Relaxed structures from a DFT study of an adlayer of NH on Si-terminated ZrSi2(021) (axes c < a < b)

They can include metastable forms and reference structures, such as a clean host or a free molecule. Learned potentials proposed many of the starting structures, and made any amorphous part.

A slab (HNSi36Zr18), relaxed in rev-vdW-DF2 with the first 30 atoms held:
56
Lattice="9.9472 0 0 -3.7619 9.2084 0 0 0 25" pbc="T T F"
Si 2.498 0.55 6
Si 4.559 3.619 6
Si 6.621 6.689 6
Si 7.399 1.712 6.352
Si -0.487 4.781 6.352
Si 1.575 7.851 6.352
Zr 9.669 0.187 7.045
Zr 1.783 3.256 7.045
Zr 3.845 6.326 7.045
Zr 4.782 1.242 7.301
Zr 6.844 4.311 7.301
Zr -1.041 7.381 7.301
Si -0.833 2.787 7.994
Si 1.229 5.856 7.994
Si 3.291 8.926 7.994
Si 2.007 0.879 8.345
Si 4.068 3.949 8.345
Si 6.13 7.018 8.345
Si 5.917 2.707 9.291
Si -1.969 5.777 9.291
Si 0.093 8.846 9.291
Si 8.756 0.8 9.642
Si 0.871 3.869 9.642
Si 2.932 6.939 9.642
Zr 3.141 2.345 10.335
Zr 5.202 5.414 10.335
Zr -2.683 8.484 10.335
Zr 6.14 0.33 10.591
Zr 8.202 3.4 10.591
Zr 0.316 6.469 10.591
Si 0.512 1.883 11.277
Si 2.577 4.952 11.284
Si 4.637 8.02 11.284
Si 5.41 3.057 11.652
Si -2.484 6.114 11.652
Si -0.433 9.199 11.674
Si 7.228 1.806 12.602
Si -0.639 4.904 12.602
Si 1.385 7.978 12.61
Si 4.348 5.989 12.941
Si 2.244 2.948 13.014
Si -3.581 9.086 13.014
Zr 4.546 1.437 13.627
Zr 6.635 4.452 13.62
Zr -1.311 7.526 13.627
Zr -0.413 2.504 13.893
Zr 1.73 5.624 13.92
Zr 3.695 8.55 13.92
Si 1.784 1.029 14.53
Si 3.913 4.074 14.494
Si 5.955 7.115 14.494
Si 7.001 1.917 14.939
Si -0.827 5.072 14.939
Si 0.99 8.243 15.03
N 2.437 7.271 15.339
H 2.746 7.064 16.292

A slab (HNSi36Zr18), relaxed in rev-vdW-DF2 with the first 30 atoms held:
56
Lattice="9.9472 0 0 -3.7619 9.2084 0 0 0 25" pbc="T T F"
Si 2.498 0.55 6
Si 4.559 3.619 6
Si 6.621 6.689 6
Si 7.399 1.712 6.352
Si -0.487 4.781 6.352
Si 1.575 7.851 6.352
Zr 9.669 0.187 7.045
Zr 1.783 3.256 7.045
Zr 3.845 6.326 7.045
Zr 4.782 1.242 7.301
Zr 6.844 4.311 7.301
Zr -1.041 7.381 7.301
Si -0.833 2.787 7.994
Si 1.229 5.856 7.994
Si 3.291 8.926 7.994
Si 2.007 0.879 8.345
Si 4.068 3.949 8.345
Si 6.13 7.018 8.345
Si 5.917 2.707 9.291
Si -1.969 5.777 9.291
Si 0.093 8.846 9.291
Si 8.756 0.8 9.642
Si 0.871 3.869 9.642
Si 2.932 6.939 9.642
Zr 3.141 2.345 10.335
Zr 5.202 5.414 10.335
Zr -2.683 8.484 10.335
Zr 6.14 0.33 10.591
Zr 8.202 3.4 10.591
Zr 0.316 6.469 10.591
Si 0.511 1.875 11.282
Si 2.567 4.957 11.273
Si 4.643 8.025 11.282
Si 5.43 3.034 11.643
Si -2.482 6.128 11.657
Si -0.426 9.189 11.657
Si 7.242 1.817 12.592
Si -0.648 4.9 12.604
Si 1.404 7.956 12.604
Si 2.244 2.92 12.956
Si 4.331 6.027 12.956
Si -3.543 9.061 13.022
Zr 4.563 1.371 13.62
Zr 6.642 4.466 13.62
Zr -1.244 7.517 13.634
Zr -0.389 2.482 13.867
Zr 3.741 8.631 13.867
Zr 1.715 5.529 14.031
Si 1.842 1.019 14.542
Si 3.987 4.003 14.46
Si 5.939 7.118 14.542
Si 7.031 1.959 14.931
Si -0.879 5.025 14.937
Si 1.202 8.122 14.937
N 2.892 4.739 15.571
H 2.946 4.704 16.588

A slab (H4N4Si36Zr18), relaxed in rev-vdW-DF2 with the first 30 atoms held:
62
Lattice="9.9472 0 0 -3.7619 9.2084 0 0 0 25" pbc="T T F"
Si 2.498 0.55 6
Si 4.559 3.619 6
Si 6.621 6.689 6
Si 7.399 1.712 6.352
Si -0.487 4.781 6.352
Si 1.575 7.851 6.352
Zr 9.669 0.187 7.045
Zr 1.783 3.256 7.045
Zr 3.845 6.326 7.045
Zr 4.782 1.242 7.301
Zr 6.844 4.311 7.301
Zr -1.041 7.381 7.301
Si -0.833 2.787 7.994
Si 1.229 5.856 7.994
Si 3.291 8.926 7.994
Si 2.007 0.879 8.345
Si 4.068 3.949 8.345
Si 6.13 7.018 8.345
Si 5.917 2.707 9.291
Si -1.969 5.777 9.291
Si 0.093 8.846 9.291
Si 8.756 0.8 9.642
Si 0.871 3.869 9.642
Si 2.932 6.939 9.642
Zr 3.141 2.345 10.335
Zr 5.202 5.414 10.335
Zr -2.683 8.484 10.335
Zr 6.14 0.33 10.591
Zr 8.202 3.4 10.591
Zr 0.316 6.469 10.591
Si 0.518 1.879 11.29
Si 2.565 4.952 11.29
Si 4.632 8.031 11.29
Si 5.42 3.018 11.623
Si -2.444 6.12 11.623
Si -0.397 9.175 11.683
Si 1.441 7.941 12.601
Si 7.234 1.853 12.678
Si -0.68 4.88 12.678
Si 2.294 2.925 12.976
Si 4.295 6.024 12.956
Si -3.541 9.048 12.976
Zr 6.52 4.529 13.472
Zr 4.58 1.457 13.672
Zr -1.317 7.488 13.672
Zr -0.329 2.448 13.943
Zr 1.682 5.549 13.984
Zr 3.746 8.623 13.984
Si 1.854 0.982 14.494
Si 3.893 4.074 14.497
Si 5.948 7.133 14.497
Si 0.999 8.238 14.99
Si 6.795 2.279 15.207
Si -1.24 5.126 15.207
N 8.22 1.26 15.358
N 0.242 4.192 15.359
N 2.428 7.278 15.383
N 7.29 4.012 15.681
H 8.576 1.05 16.298
H 0.572 3.942 16.298
H 6.602 4.474 16.289
H 2.692 7.101 16.356

A slab (H4N4Si36Zr18), relaxed in rev-vdW-DF2 with the first 30 atoms held:
62
Lattice="9.9472 0 0 -3.7619 9.2084 0 0 0 25" pbc="T T F"
Si 2.498 0.55 6
Si 4.559 3.619 6
Si 6.621 6.689 6
Si 7.399 1.712 6.352
Si -0.487 4.781 6.352
Si 1.575 7.851 6.352
Zr 9.669 0.187 7.045
Zr 1.783 3.256 7.045
Zr 3.845 6.326 7.045
Zr 4.782 1.242 7.301
Zr 6.844 4.311 7.301
Zr -1.041 7.381 7.301
Si -0.833 2.787 7.994
Si 1.229 5.856 7.994
Si 3.291 8.926 7.994
Si 2.007 0.879 8.345
Si 4.068 3.949 8.345
Si 6.13 7.018 8.345
Si 5.917 2.707 9.291
Si -1.969 5.777 9.291
Si 0.093 8.846 9.291
Si 8.756 0.8 9.642
Si 0.871 3.869 9.642
Si 2.932 6.939 9.642
Zr 3.141 2.345 10.335
Zr 5.202 5.414 10.335
Zr -2.683 8.484 10.335
Zr 6.14 0.33 10.591
Zr 8.202 3.4 10.591
Zr 0.316 6.469 10.591
Si 0.498 1.89 11.314
Si 2.579 4.955 11.294
Si 4.643 7.994 11.34
Si 3.403 0.002 11.602
Si 5.42 2.997 11.626
Si -2.492 6.101 11.627
Si 7.276 1.767 12.602
Si -0.696 4.99 12.732
Si 1.405 7.962 12.665
Si 2.266 2.938 12.964
Si 4.389 5.958 13.02
Si -3.6 9.158 13.006
Zr -1.34 7.677 13.428
Zr 6.592 4.396 13.579
Zr 4.532 1.385 13.668
Zr 1.723 5.565 13.934
Zr -0.378 2.635 13.998
Zr 3.723 8.524 13.979
Si 1.805 1.074 14.517
Si 3.868 4 14.502
Si 6.12 6.999 14.63
Si 7.029 1.91 14.935
Si -1.169 5.657 15.208
Si 0.812 8.283 15.218
N 0.077 4.471 15.424
N 2.261 7.277 15.362
N 7.032 5.579 15.605
N -0.638 7.289 15.747
H 2.586 7.028 16.303
H -1.31 7.803 16.327
H 0.455 4.287 16.362
H 6.663 5.152 16.465

A slab (H4N4Si36Zr18), relaxed in rev-vdW-DF2 with the first 30 atoms held:
62
Lattice="9.9472 0 0 -3.7619 9.2084 0 0 0 25" pbc="T T F"
Si 2.498 0.55 6
Si 4.559 3.619 6
Si 6.621 6.689 6
Si 7.399 1.712 6.352
Si -0.487 4.781 6.352
Si 1.575 7.851 6.352
Zr 9.669 0.187 7.045
Zr 1.783 3.256 7.045
Zr 3.845 6.326 7.045
Zr 4.782 1.242 7.301
Zr 6.844 4.311 7.301
Zr -1.041 7.381 7.301
Si -0.833 2.787 7.994
Si 1.229 5.856 7.994
Si 3.291 8.926 7.994
Si 2.007 0.879 8.345
Si 4.068 3.949 8.345
Si 6.13 7.018 8.345
Si 5.917 2.707 9.291
Si -1.969 5.777 9.291
Si 0.093 8.846 9.291
Si 8.756 0.8 9.642
Si 0.871 3.869 9.642
Si 2.932 6.939 9.642
Zr 3.141 2.345 10.335
Zr 5.202 5.414 10.335
Zr -2.683 8.484 10.335
Zr 6.14 0.33 10.591
Zr 8.202 3.4 10.591
Zr 0.316 6.469 10.591
Si 0.516 1.878 11.282
Si 2.558 4.957 11.288
Si 4.641 8.046 11.287
Si 5.419 3.011 11.615
Si -2.433 6.136 11.626
Si -0.391 9.159 11.657
Si 1.453 7.921 12.63
Si 7.224 1.876 12.676
Si -0.682 4.89 12.682
Si 2.265 2.876 12.923
Si 4.291 6.052 12.994
Si -3.513 9.035 12.976
Zr 6.542 4.539 13.447
Zr 4.572 1.386 13.637
Zr -1.255 7.503 13.685
Zr -0.337 2.45 13.929
Zr 3.796 8.721 13.951
Zr 1.645 5.428 14.088
Si 3.988 3.995 14.401
Si 1.879 0.96 14.509
Si 5.958 7.166 14.521
Si 1.236 8.099 14.96
Si 6.747 2.288 15.228
Si -1.321 5.105 15.208
N 8.206 1.299 15.34
N 0.133 4.127 15.372
N 2.969 4.675 15.609
N 7.191 4.028 15.694
H 8.565 1.051 16.269
H 0.438 3.891 16.322
H 6.504 4.482 16.307
H 2.711 4.098 16.414

A slab (H4N4Si36Zr18), relaxed in rev-vdW-DF2 with the first 30 atoms held:
62
Lattice="9.9472 0 0 -3.7619 9.2084 0 0 0 25" pbc="T T F"
Si 2.498 0.55 6
Si 4.559 3.619 6
Si 6.621 6.689 6
Si 7.399 1.712 6.352
Si -0.487 4.781 6.352
Si 1.575 7.851 6.352
Zr 9.669 0.187 7.045
Zr 1.783 3.256 7.045
Zr 3.845 6.326 7.045
Zr 4.782 1.242 7.301
Zr 6.844 4.311 7.301
Zr -1.041 7.381 7.301
Si -0.833 2.787 7.994
Si 1.229 5.856 7.994
Si 3.291 8.926 7.994
Si 2.007 0.879 8.345
Si 4.068 3.949 8.345
Si 6.13 7.018 8.345
Si 5.917 2.707 9.291
Si -1.969 5.777 9.291
Si 0.093 8.846 9.291
Si 8.756 0.8 9.642
Si 0.871 3.869 9.642
Si 2.932 6.939 9.642
Zr 3.141 2.345 10.335
Zr 5.202 5.414 10.335
Zr -2.683 8.484 10.335
Zr 6.14 0.33 10.591
Zr 8.202 3.4 10.591
Zr 0.316 6.469 10.591
Si 0.524 1.881 11.3
Si 2.573 4.948 11.334
Si 4.642 8.035 11.308
Si -2.461 6.137 11.638
Si 5.386 3.034 11.653
Si -0.38 9.169 11.666
Si 1.443 7.952 12.635
Si 7.201 1.894 12.691
Si -0.724 4.878 12.664
Si 2.276 2.976 12.926
Si -3.553 9.08 12.864
Si 4.2 6.027 12.991
Zr 6.48 4.576 13.525
Zr 4.528 1.423 13.711
Zr -1.255 7.498 13.69
Zr -0.351 2.463 13.91
Zr 3.78 8.711 13.92
Zr 1.576 5.495 13.963
Si 3.822 4.075 14.537
Si 1.752 0.775 14.641
Si 6.102 7.408 14.667
Si 1.237 8.125 14.981
Si 6.79 2.275 15.203
Si -1.261 5.075 15.202
N 8.241 1.277 15.329
N 0.223 4.13 15.343
N -2.452 8.376 15.463
N 7.257 3.999 15.715
H 8.589 1.032 16.262
H 0.583 3.902 16.276
H 6.586 4.443 16.351
H -2.137 8.171 16.414

A slab (H6N6Si36Zr18), relaxed in rev-vdW-DF2 with the first 30 atoms held:
66
Lattice="9.9472 0 0 -3.7619 9.2084 0 0 0 25" pbc="T T F"
Si 2.498 0.55 6
Si 4.559 3.619 6
Si 6.621 6.689 6
Si 7.399 1.712 6.352
Si -0.487 4.781 6.352
Si 1.575 7.851 6.352
Zr 9.669 0.187 7.045
Zr 1.783 3.256 7.045
Zr 3.845 6.326 7.045
Zr 4.782 1.242 7.301
Zr 6.844 4.311 7.301
Zr -1.041 7.381 7.301
Si -0.833 2.787 7.994
Si 1.229 5.856 7.994
Si 3.291 8.926 7.994
Si 2.007 0.879 8.345
Si 4.068 3.949 8.345
Si 6.13 7.018 8.345
Si 5.917 2.707 9.291
Si -1.969 5.777 9.291
Si 0.093 8.846 9.291
Si 8.756 0.8 9.642
Si 0.871 3.869 9.642
Si 2.932 6.939 9.642
Zr 3.141 2.345 10.335
Zr 5.202 5.414 10.335
Zr -2.683 8.484 10.335
Zr 6.14 0.33 10.591
Zr 8.202 3.4 10.591
Zr 0.316 6.469 10.591
Si 0.514 1.861 11.349
Si 2.559 4.961 11.317
Si 4.654 8.04 11.3
Si 5.478 3.059 11.595
Si -2.451 6.068 11.614
Si -0.405 9.155 11.614
Si -0.588 4.84 12.605
Si 7.23 1.831 12.68
Si 1.367 8.047 12.746
Si 2.199 2.999 12.919
Si 4.352 6.026 12.955
Si -3.506 9.01 12.971
Zr 4.483 1.522 13.435
Zr 6.63 4.469 13.642
Zr -1.287 7.458 13.561
Zr 3.791 8.638 13.94
Zr -0.378 2.38 14.077
Zr 1.731 5.7 14.081
Si 3.973 4.067 14.44
Si 5.953 7.081 14.529
Si 2.187 0.77 14.741
Si -0.853 5.011 14.927
Si 6.624 2.188 15.222
Si 0.957 8.766 15.245
N 8.034 1.143 15.374
N 2.194 7.59 15.43
N 0.981 1.616 15.608
N 2.931 4.731 15.637
N -0.757 8.593 15.687
N 5.197 1.208 15.791
H 8.319 0.876 16.324
H 2.444 4.069 16.253
H 2.575 7.317 16.344
H 4.528 1.702 16.39
H 0.621 1.181 16.464
H -1.106 8.124 16.532

A slab (H6N6Si36Zr18), relaxed in rev-vdW-DF2 with the first 30 atoms held:
66
Lattice="9.9472 0 0 -3.7619 9.2084 0 0 0 25" pbc="T T F"
Si 2.498 0.55 6
Si 4.559 3.619 6
Si 6.621 6.689 6
Si 7.399 1.712 6.352
Si -0.487 4.781 6.352
Si 1.575 7.851 6.352
Zr 9.669 0.187 7.045
Zr 1.783 3.256 7.045
Zr 3.845 6.326 7.045
Zr 4.782 1.242 7.301
Zr 6.844 4.311 7.301
Zr -1.041 7.381 7.301
Si -0.833 2.787 7.994
Si 1.229 5.856 7.994
Si 3.291 8.926 7.994
Si 2.007 0.879 8.345
Si 4.068 3.949 8.345
Si 6.13 7.018 8.345
Si 5.917 2.707 9.291
Si -1.969 5.777 9.291
Si 0.093 8.846 9.291
Si 8.756 0.8 9.642
Si 0.871 3.869 9.642
Si 2.932 6.939 9.642
Zr 3.141 2.345 10.335
Zr 5.202 5.414 10.335
Zr -2.683 8.484 10.335
Zr 6.14 0.33 10.591
Zr 8.202 3.4 10.591
Zr 0.316 6.469 10.591
Si 2.563 4.965 11.3
Si 4.648 8.035 11.296
Si 0.508 1.859 11.355
Si 5.469 3.057 11.592
Si -2.453 6.062 11.613
Si -0.404 9.138 11.612
Si -0.595 4.833 12.607
Si 7.215 1.817 12.666
Si 1.367 8.025 12.746
Si 2.232 3.052 12.922
Si 4.354 6.042 12.917
Si -3.499 9.028 13.004
Zr 4.486 1.496 13.417
Zr 6.605 4.462 13.633
Zr -1.302 7.447 13.576
Zr 3.788 8.635 13.943
Zr -0.408 2.386 14.069
Zr 1.74 5.672 14.093
Si 3.983 4.052 14.414
Si 5.931 7.063 14.53
Si 2.147 0.752 14.709
Si -0.871 5.009 14.926
Si 6.615 2.184 15.228
Si 0.94 8.756 15.236
N 8.021 1.138 15.362
N 2.184 7.583 15.449
N 0.989 1.663 15.578
N 2.922 4.685 15.623
N -0.774 8.59 15.673
N 5.176 1.204 15.77
H 1.388 2.418 16.156
H 8.431 0.933 16.281
H 4.504 1.702 16.362
H 3.349 5.139 16.436
H 2.563 7.417 16.389
H -1.135 8.155 16.532

A slab (H6N6Si36Zr18), relaxed in rev-vdW-DF2 with the first 30 atoms held:
66
Lattice="9.9472 0 0 -3.7619 9.2084 0 0 0 25" pbc="T T F"
Si 2.498 0.55 6
Si 4.559 3.619 6
Si 6.621 6.689 6
Si 7.399 1.712 6.352
Si -0.487 4.781 6.352
Si 1.575 7.851 6.352
Zr 9.669 0.187 7.045
Zr 1.783 3.256 7.045
Zr 3.845 6.326 7.045
Zr 4.782 1.242 7.301
Zr 6.844 4.311 7.301
Zr -1.041 7.381 7.301
Si -0.833 2.787 7.994
Si 1.229 5.856 7.994
Si 3.291 8.926 7.994
Si 2.007 0.879 8.345
Si 4.068 3.949 8.345
Si 6.13 7.018 8.345
Si 5.917 2.707 9.291
Si -1.969 5.777 9.291
Si 0.093 8.846 9.291
Si 8.756 0.8 9.642
Si 0.871 3.869 9.642
Si 2.932 6.939 9.642
Zr 3.141 2.345 10.335
Zr 5.202 5.414 10.335
Zr -2.683 8.484 10.335
Zr 6.14 0.33 10.591
Zr 8.202 3.4 10.591
Zr 0.316 6.469 10.591
Si 0.484 1.903 11.322
Si 2.585 4.949 11.275
Si 4.659 7.991 11.276
Si 5.453 3.001 11.64
Si -0.36 9.196 11.562
Si 7.432 6.109 11.691
Si 7.25 1.718 12.67
Si -0.703 5.011 12.738
Si 1.419 7.961 12.659
Si 2.253 2.951 12.991
Si 4.429 5.86 13.027
Si -3.585 9.18 12.996
Zr 4.484 1.393 13.539
Zr -1.29 7.758 13.457
Zr 6.628 4.263 13.783
Zr 3.765 8.42 13.845
Zr 1.736 5.546 13.913
Zr -0.449 2.677 14.053
Si 1.768 1.099 14.53
Si 3.892 3.972 14.537
Si 6.142 7.041 14.58
Si 0.912 8.315 15.224
Si 6.794 1.253 15.281
Si -1.04 5.843 15.26
N 2.278 7.269 15.326
N 7.474 2.87 15.409
N 0.111 4.567 15.467
N 7.141 5.745 15.598
N 5.087 0.767 15.84
N -0.534 7.469 15.893
H 7.672 3.247 16.344
H 2.655 7.043 16.253
H 0.51 4.372 16.394
H -1.222 7.997 16.441
H 4.463 1.28 16.472
H 6.774 5.424 16.505

A slab (H6N6Si36Zr18), relaxed in rev-vdW-DF2 with the first 30 atoms held:
66
Lattice="9.9472 0 0 -3.7619 9.2084 0 0 0 25" pbc="T T F"
Si 2.498 0.55 6
Si 4.559 3.619 6
Si 6.621 6.689 6
Si 7.399 1.712 6.352
Si -0.487 4.781 6.352
Si 1.575 7.851 6.352
Zr 9.669 0.187 7.045
Zr 1.783 3.256 7.045
Zr 3.845 6.326 7.045
Zr 4.782 1.242 7.301
Zr 6.844 4.311 7.301
Zr -1.041 7.381 7.301
Si -0.833 2.787 7.994
Si 1.229 5.856 7.994
Si 3.291 8.926 7.994
Si 2.007 0.879 8.345
Si 4.068 3.949 8.345
Si 6.13 7.018 8.345
Si 5.917 2.707 9.291
Si -1.969 5.777 9.291
Si 0.093 8.846 9.291
Si 8.756 0.8 9.642
Si 0.871 3.869 9.642
Si 2.932 6.939 9.642
Zr 3.141 2.345 10.335
Zr 5.202 5.414 10.335
Zr -2.683 8.484 10.335
Zr 6.14 0.33 10.591
Zr 8.202 3.4 10.591
Zr 0.316 6.469 10.591
Si 0.488 1.894 11.316
Si 2.578 4.957 11.289
Si 4.652 8 11.315
Si 5.434 3.018 11.624
Si -0.357 9.178 11.562
Si -2.48 6.093 11.664
Si 7.219 1.773 12.676
Si 1.454 7.978 12.692
Si -0.7 4.959 12.76
Si -3.548 9.146 12.946
Si 2.228 2.954 12.979
Si 4.42 5.951 13.041
Zr 4.444 1.41 13.503
Zr -1.274 7.709 13.456
Zr 6.553 4.364 13.703
Zr 1.723 5.554 13.92
Zr 3.84 8.572 13.95
Zr -0.434 2.52 14.031
Si 1.8 1.054 14.504
Si 3.865 4.017 14.513
Si 6.188 7.038 14.636
Si 0.944 8.321 15.206
Si 6.564 1.912 15.251
Si -1.06 5.755 15.263
N 2.35 7.334 15.336
N 8.091 1.047 15.402
N 0.075 4.47 15.469
N 7.14 5.669 15.639
N 5.101 0.798 15.776
N -0.496 7.406 15.849
H 8.435 0.82 16.342
H 2.684 7.074 16.271
H 4.414 1.266 16.378
H 0.482 4.283 16.395
H -1.172 7.917 16.428
H 6.789 5.294 16.531

A slab (H8N8Si36Zr18), relaxed in rev-vdW-DF2 with the first 30 atoms held:
70
Lattice="9.9472 0 0 -3.7619 9.2084 0 0 0 25" pbc="T T F"
Si 2.498 0.55 6
Si 4.559 3.619 6
Si 6.621 6.689 6
Si 7.399 1.712 6.352
Si -0.487 4.781 6.352
Si 1.575 7.851 6.352
Zr 9.669 0.187 7.045
Zr 1.783 3.256 7.045
Zr 3.845 6.326 7.045
Zr 4.782 1.242 7.301
Zr 6.844 4.311 7.301
Zr -1.041 7.381 7.301
Si -0.833 2.787 7.994
Si 1.229 5.856 7.994
Si 3.291 8.926 7.994
Si 2.007 0.879 8.345
Si 4.068 3.949 8.345
Si 6.13 7.018 8.345
Si 5.917 2.707 9.291
Si -1.969 5.777 9.291
Si 0.093 8.846 9.291
Si 8.756 0.8 9.642
Si 0.871 3.869 9.642
Si 2.932 6.939 9.642
Zr 3.141 2.345 10.335
Zr 5.202 5.414 10.335
Zr -2.683 8.484 10.335
Zr 6.14 0.33 10.591
Zr 8.202 3.4 10.591
Zr 0.316 6.469 10.591
Si 0.483 1.904 11.303
Si 2.591 4.958 11.28
Si 4.639 7.988 11.277
Si 5.457 2.998 11.632
Si -0.351 9.182 11.553
Si 7.452 6.073 11.668
Si 7.264 1.714 12.672
Si 1.411 7.965 12.675
Si -0.712 4.992 12.754
Si 2.268 2.988 12.943
Si -3.592 9.186 12.903
Si 4.457 5.851 13.038
Zr -1.283 7.72 13.44
Zr 4.473 1.4 13.517
Zr 6.613 4.19 13.826
Zr 1.742 5.551 13.928
Zr 3.787 8.424 13.899
Zr -0.412 2.643 14.102
Si 1.841 1.028 14.398
Si 3.889 3.958 14.547
Si 6.307 6.963 14.655
Si 6.7 1.315 15.218
Si 0.897 8.326 15.234
Si -1.02 5.851 15.273
N 2.242 7.269 15.324
N 7.459 2.87 15.452
N 0.149 4.598 15.472
N 0.761 1.602 15.636
N 5.145 7.81 15.563
N 7.197 5.67 15.659
N 5.049 0.777 15.854
N -0.553 7.497 15.893
H 5.51 8.576 16.142
H 2.732 7.096 16.21
H 1.174 2.074 16.447
H 7.671 3.212 16.395
H 0.543 4.405 16.401
H 4.42 1.294 16.478
H -1.23 7.997 16.477
H 6.825 5.359 16.568

A slab (H8N8Si36Zr18), relaxed in rev-vdW-DF2 with the first 30 atoms held:
70
Lattice="9.9472 0 0 -3.7619 9.2084 0 0 0 25" pbc="T T F"
Si 2.498 0.55 6
Si 4.559 3.619 6
Si 6.621 6.689 6
Si 7.399 1.712 6.352
Si -0.487 4.781 6.352
Si 1.575 7.851 6.352
Zr 9.669 0.187 7.045
Zr 1.783 3.256 7.045
Zr 3.845 6.326 7.045
Zr 4.782 1.242 7.301
Zr 6.844 4.311 7.301
Zr -1.041 7.381 7.301
Si -0.833 2.787 7.994
Si 1.229 5.856 7.994
Si 3.291 8.926 7.994
Si 2.007 0.879 8.345
Si 4.068 3.949 8.345
Si 6.13 7.018 8.345
Si 5.917 2.707 9.291
Si -1.969 5.777 9.291
Si 0.093 8.846 9.291
Si 8.756 0.8 9.642
Si 0.871 3.869 9.642
Si 2.932 6.939 9.642
Zr 3.141 2.345 10.335
Zr 5.202 5.414 10.335
Zr -2.683 8.484 10.335
Zr 6.14 0.33 10.591
Zr 8.202 3.4 10.591
Zr 0.316 6.469 10.591
Si 0.491 1.904 11.316
Si 2.591 4.962 11.333
Si 4.628 8.001 11.294
Si 5.475 3.049 11.642
Si -2.424 6.098 11.611
Si -0.369 9.134 11.557
Si -0.615 4.916 12.685
Si 1.406 7.918 12.699
Si 7.188 1.851 12.761
Si 2.188 2.906 12.909
Si -3.619 9.056 12.93
Si 4.415 5.93 13.02
Zr 4.433 1.345 13.445
Zr -1.323 7.62 13.477
Zr 6.719 4.583 13.703
Zr 3.751 8.572 13.935
Zr 1.75 5.467 14.05
Zr -0.412 2.495 14.111
Si 1.854 0.943 14.379
Si 5.989 7.16 14.521
Si 4.27 3.782 14.734
Si 0.851 8.272 15.221
Si 6.279 1.814 15.283
Si -1.085 5.529 15.266
N 2.308 7.381 15.327
N 0.265 4.439 15.407
N 7.881 1.214 15.471
N 3.076 4.601 15.612
N 0.954 1.619 15.681
N 5.834 3.472 15.71
N -0.572 7.286 15.79
N 4.909 0.725 15.869
H 2.686 7.058 16.226
H 0.56 0.934 16.337
H 0.578 4.115 16.328
H 8.205 0.912 16.398
H 2.634 4.056 16.36
H -1.26 7.751 16.392
H 4.191 1.171 16.451
H 6.075 3.94 16.594

A slab (H8N8Si36Zr18), relaxed in rev-vdW-DF2 with the first 30 atoms held:
70
Lattice="9.9472 0 0 -3.7619 9.2084 0 0 0 25" pbc="T T F"
Si 2.498 0.55 6
Si 4.559 3.619 6
Si 6.621 6.689 6
Si 7.399 1.712 6.352
Si -0.487 4.781 6.352
Si 1.575 7.851 6.352
Zr 9.669 0.187 7.045
Zr 1.783 3.256 7.045
Zr 3.845 6.326 7.045
Zr 4.782 1.242 7.301
Zr 6.844 4.311 7.301
Zr -1.041 7.381 7.301
Si -0.833 2.787 7.994
Si 1.229 5.856 7.994
Si 3.291 8.926 7.994
Si 2.007 0.879 8.345
Si 4.068 3.949 8.345
Si 6.13 7.018 8.345
Si 5.917 2.707 9.291
Si -1.969 5.777 9.291
Si 0.093 8.846 9.291
Si 8.756 0.8 9.642
Si 0.871 3.869 9.642
Si 2.932 6.939 9.642
Zr 3.141 2.345 10.335
Zr 5.202 5.414 10.335
Zr -2.683 8.484 10.335
Zr 6.14 0.33 10.591
Zr 8.202 3.4 10.591
Zr 0.316 6.469 10.591
Si 0.489 1.895 11.323
Si 2.609 4.955 11.334
Si 4.64 8.012 11.349
Si -0.349 9.143 11.536
Si 5.435 3.015 11.62
Si -2.438 6.088 11.624
Si 7.19 1.801 12.716
Si -0.662 4.94 12.719
Si 1.465 7.93 12.682
Si 2.188 2.913 12.946
Si -3.576 9.177 12.924
Si 4.418 5.953 13.046
Zr 4.399 1.338 13.429
Zr -1.274 7.701 13.437
Zr 6.586 4.431 13.66
Zr 1.751 5.533 13.946
Zr 3.799 8.587 14.027
Zr -0.464 2.548 14.069
Si 1.773 1.039 14.5
Si 3.95 3.883 14.602
Si 6.35 7 14.684
Si 0.923 8.303 15.194
Si 6.22 1.852 15.258
Si -0.933 5.788 15.254
N 2.309 7.312 15.343
N 7.871 1.441 15.52
N 0.136 4.457 15.485
N 5.533 3.47 15.59
N 7.294 5.663 15.627
N 5.147 7.763 15.616
N 4.933 0.742 15.87
N -0.488 7.432 15.869
H 2.751 7.121 16.25
H 5.503 8.427 16.314
H 0.525 4.259 16.415
H 4.199 1.155 16.456
H 8.172 1.192 16.472
H 5.684 3.932 16.497
H 6.976 5.322 16.545
H -1.168 7.928 16.454
